Relaxed structures: Fm-3m CaS(100) on F-43m SiGe(110)

4 cells of CaS(100) on 3 of SiGe(110), with [001] along [001]; the film is strained by +3.2% and −2.7% in the plane and +0.2% along its normal. The learned potential PET-MAD placed the film on the substrate, for up to three pairs of terminations. DFT then relaxed up to 6 Å on each side of the interface, with the rest of the substrate held and the rest of the film rigid, and the same atoms of each slab alone.

The interface (28 Ca, 36 Ge, 6 H, 28 S and 36 Si atoms), relaxed in r2SCAN+rVV10:
134
Lattice="0 5.5305 0 -11.7319 0 0 0 0 56" pbc="T T F"
H -11.718 0.519 6.702
H -7.808 0.519 6.702
H -3.897 0.519 6.702
H -9.77 3.64 6.672
H -5.859 3.64 6.672
H -1.949 3.64 6.672
Si -11.725 1.399 7.909
Si -7.814 1.399 7.909
Si -3.903 1.399 7.909
Ge -9.769 2.748 7.925
Ge -5.858 2.748 7.925
Ge -1.948 2.748 7.925
Ge -11.725 0.002 9.845
Ge -7.814 0.002 9.845
Ge -3.903 0.002 9.845
Si -9.771 4.153 9.844
Si -5.86 4.153 9.844
Si -1.95 4.153 9.844
Si -11.729 1.384 11.797
Si -7.819 1.384 11.797
Si -3.908 1.384 11.797
Ge -9.773 2.767 11.799
Ge -5.862 2.767 11.799
Ge -1.952 2.767 11.799
Ge -7.821 0 13.753
Ge -3.911 0 13.753
Ge 0 0 13.753
Si -9.777 4.148 13.753
Si -5.866 4.148 13.753
Si -1.955 4.148 13.753
Si -7.821 1.383 15.708
Si -3.911 1.383 15.708
Si 0 1.383 15.708
Ge -9.777 2.765 15.708
Ge -5.866 2.765 15.708
Ge -1.955 2.765 15.708
Ge -7.821 0 17.664
Ge -3.911 0 17.664
Ge 0 0 17.664
Si -9.777 4.148 17.664
Si -5.866 4.148 17.664
Si -1.955 4.148 17.664
Si -7.821 1.383 19.619
Si -3.911 1.383 19.619
Si 0 1.383 19.619
Ge -9.777 2.765 19.619
Ge -5.866 2.765 19.619
Ge -1.955 2.765 19.619
Ge -7.821 0 21.574
Ge -3.911 0 21.574
Ge 0 0 21.574
Si -9.777 4.148 21.574
Si -5.866 4.148 21.574
Si -1.955 4.148 21.574
Si -7.821 1.383 23.53
Si -3.911 1.383 23.53
Si 0 1.383 23.53
Ge -9.777 2.765 23.53
Ge -5.866 2.765 23.53
Ge -1.955 2.765 23.53
Ge -3.901 0.004 25.527
Ge -0.012 0.003 25.476
Si -5.857 4.144 25.475
Si -1.958 4.138 25.526
Si -9.778 4.163 25.469
Ge -7.816 5.525 25.476
Si -11.73 1.389 27.413
Si -7.808 1.363 27.424
Ge -9.769 2.739 27.419
Ge -5.856 2.767 27.422
Si -3.909 1.4 27.516
Ge -1.959 2.772 27.539
Si -9.758 4.513 28.982
Si -5.984 3.985 29.441
Ge -4.03 5.372 29.384
Ge -7.751 0.099 29.465
Ge -11.705 0.253 29.505
Si -1.835 4.267 29.464
S -1.623 3.525 31.619
S -4.303 0.719 31.778
Ca -1.371 0.794 32.09
Ca -4.656 3.473 32.053
Ca -10.203 3.588 32.198
Ca -7.506 0.803 32.297
S -10.304 0.833 32.475
S -7.455 3.539 32.455
Ca -4.449 0.751 35.03
S -1.573 0.781 34.979
S -4.403 3.518 34.975
Ca -10.318 0.791 35.129
S -7.315 0.772 35.136
Ca -7.402 3.539 35.124
Ca -1.532 3.547 35.103
S -10.412 3.558 35.101
S -10.325 0.774 37.913
Ca -7.392 0.774 37.913
S -4.459 0.774 37.913
Ca -1.526 0.774 37.913
Ca -10.325 3.539 37.913
S -7.392 3.539 37.913
Ca -4.459 3.539 37.913
S -1.526 3.539 37.913
Ca -10.325 0.774 40.761
S -7.392 0.774 40.761
Ca -4.459 0.774 40.761
S -1.526 0.774 40.761
S -10.325 3.539 40.761
Ca -7.392 3.539 40.761
S -4.459 3.539 40.761
Ca -1.526 3.539 40.761
S -10.325 0.774 43.61
Ca -7.392 0.774 43.61
S -4.459 0.774 43.61
Ca -1.526 0.774 43.61
Ca -10.325 3.539 43.61
S -7.392 3.539 43.61
Ca -4.459 3.539 43.61
S -1.526 3.539 43.61
S -7.391 0.775 46.431
S -1.524 0.775 46.431
S -10.324 3.54 46.431
S -4.457 3.54 46.431
Ca -10.318 0.774 46.466
Ca -4.452 0.774 46.466
Ca -7.385 3.539 46.466
Ca -1.519 3.539 46.466
Ca -7.386 0.773 49.222
Ca -1.52 0.773 49.222
Ca -10.319 3.538 49.222
Ca -4.453 3.538 49.222
S -10.32 0.775 49.306
S -4.454 0.775 49.306
S -7.387 3.54 49.306
S -1.521 3.54 49.306

The strained slab of Fm-3m CaS(100) alone (28 Ca and 28 S atoms), relaxed in r2SCAN+rVV10:
56
Lattice="0 5.5305 0 -11.7319 0 0 0 0 30.24" pbc="T T F"
S -10.319 0.756 6.574
S -4.453 0.756 6.574
S -7.386 3.521 6.574
S -1.52 3.521 6.574
Ca -7.386 0.756 6.669
Ca -1.52 0.756 6.669
Ca -10.319 3.521 6.669
Ca -4.453 3.521 6.669
Ca -10.32 0.756 9.422
S -7.387 0.756 9.445
Ca -4.454 0.756 9.422
S -1.521 0.756 9.445
S -10.32 3.521 9.445
Ca -7.387 3.521 9.422
S -4.454 3.521 9.445
Ca -1.521 3.521 9.422
S -10.321 0.756 12.272
Ca -7.388 0.756 12.272
S -4.455 0.756 12.272
Ca -1.522 0.756 12.272
Ca -10.321 3.522 12.272
S -7.388 3.522 12.272
Ca -4.455 3.522 12.272
S -1.522 3.522 12.272
Ca -10.321 0.756 15.12
S -7.388 0.756 15.12
Ca -4.455 0.756 15.12
S -1.522 0.756 15.12
S -10.321 3.522 15.12
Ca -7.388 3.522 15.12
S -4.455 3.522 15.12
Ca -1.522 3.522 15.12
S -10.321 0.756 17.968
Ca -7.388 0.756 17.968
S -4.455 0.756 17.968
Ca -1.522 0.756 17.968
Ca -10.321 3.522 17.968
S -7.388 3.522 17.968
Ca -4.455 3.522 17.968
S -1.522 3.522 17.968
Ca -10.314 0.756 20.825
S -7.387 0.757 20.79
Ca -4.448 0.756 20.825
S -1.521 0.757 20.79
S -10.32 3.522 20.79
Ca -7.381 3.521 20.825
S -4.454 3.522 20.79
Ca -1.515 3.521 20.825
Ca -7.382 0.755 23.58
Ca -1.516 0.755 23.58
Ca -10.315 3.521 23.58
Ca -4.449 3.521 23.58
S -10.316 0.757 23.665
S -4.45 0.757 23.665
S -7.383 3.522 23.665
S -1.517 3.522 23.665
